Relaxed crystal structures

Cs3Bi2I6Br3 (P-3m1), relaxed in r2SCAN+rVV10:
{"group": "P-3m1", "cell": {"a": 8.316, "c": 10.18}, "sites": [["Cs", "1a", 0, 0, 0], ["Cs", "2d", "1/3", "2/3", 0.3207], ["Bi", "2d", "1/3", "2/3", 0.8233], ["I", "6i", 0.1623, 0.8377, 0.6659], ["Br", "3e", 0.5, 0, 0]]}

Cs3Bi2I6Cl3 (P-3m1), relaxed in r2SCAN+rVV10:
{"group": "P-3m1", "cell": {"a": 8.239, "c": 9.953}, "sites": [["Cs", "1a", 0, 0, 0], ["Cs", "2d", "1/3", "2/3", 0.3141], ["Bi", "2d", "1/3", "2/3", 0.8353], ["I", "6i", 0.1629, 0.8371, 0.6702], ["Cl", "3e", 0.5, 0, 0]]}

K3Bi2I6Br3 (P-3m1), relaxed in r2SCAN+rVV10:
{"group": "P-3m1", "cell": {"a": 8.251, "c": 10.249}, "sites": [["K", "1a", 0, 0, 0], ["K", "2d", "1/3", "2/3", 0.2646], ["Bi", "2d", "1/3", "2/3", 0.8183], ["I", "6i", 0.159, 0.841, 0.6709], ["Br", "3e", 0.5, 0, 0]]}

Rb3Bi2I6Cl3 (P-3m1), relaxed in r2SCAN+rVV10:
{"group": "P-3m1", "cell": {"a": 8.195, "c": 9.898}, "sites": [["Rb", "1a", 0, 0, 0], ["Rb", "2d", "1/3", "2/3", 0.3072], ["Bi", "2d", "1/3", "2/3", 0.835], ["I", "6i", 0.1614, 0.8386, 0.6716], ["Cl", "3e", 0.5, 0, 0]]}

Rb3Bi2I6Br3 (P-3m1), relaxed in r2SCAN+rVV10:
{"group": "P-3m1", "cell": {"a": 8.277, "c": 10.144}, "sites": [["Rb", "1a", 0, 0, 0], ["Rb", "2d", "1/3", "2/3", 0.3148], ["Bi", "2d", "1/3", "2/3", 0.8227], ["I", "6i", 0.1612, 0.8388, 0.6667], ["Br", "3e", 0.5, 0, 0]]}

Rb3Bi2I6Br3 (P21/c), relaxed in r2SCAN+rVV10:
{"group": "P2_1/n", "cell": {"a": 14.335, "b": 8.025, "c": 20.342, "beta": 88.77}, "sites": [["Rb", "4e", 0.9808, 1.0094, 0.2264], ["Rb", "4e", 0.3591, -0.0317, 0.1145], ["Rb", "4e", 0.8052, 0.4672, 0.0626], ["Bi", "4e", 0.6676, -0.0087, 0.1632], ["Bi", "4e", 0.1674, 0.4982, 0.1629], ["I", "4e", 0.5894, 0.1946, 0.0557], ["I", "4e", 0.5737, 0.6895, 0.1144], ["I", "4e", 0.8383, 0.9208, 0.0848], ["I", "4e", 0.1266, 0.8042, 0.0875], ["I", "4e", 0.0432, 0.2981, 0.0805], ["I", "4e", 0.3356, 0.4207, 0.0829], ["Br", "4e", 0.7386, 0.8036, 0.2817], ["Br", "4e", 0.4954, 0.0855, 0.2451], ["Br", "4e", 0.2019, 0.1896, 0.2463]]}

K3Bi2I6Br3 (P21/c), relaxed in r2SCAN+rVV10:
{"group": "P2_1/n", "cell": {"a": 14.14, "b": 7.807, "c": 20.19, "beta": 87.63}, "sites": [["K", "4e", 0.9827, 0.0213, 0.2166], ["K", "4e", 0.3674, 0.9628, 0.1194], ["K", "4e", 0.7951, 0.4522, 0.0588], ["Bi", "4e", 0.668, 0.9799, 0.1647], ["Bi", "4e", 0.1673, 0.5041, 0.1619], ["I", "4e", 0.5953, 0.1737, 0.0506], ["I", "4e", 0.5669, 0.6691, 0.1231], ["I", "4e", 0.8431, 0.8831, 0.09], ["I", "4e", 0.1395, 0.8229, 0.0852], ["I", "4e", 0.032, 0.3163, 0.0817], ["I", "4e", 0.3314, 0.396, 0.0769], ["Br", "4e", 0.7261, 0.798, 0.2889], ["Br", "4e", 0.4907, 0.1158, 0.2407], ["Br", "4e", 0.193, 0.1901, 0.2495]]}
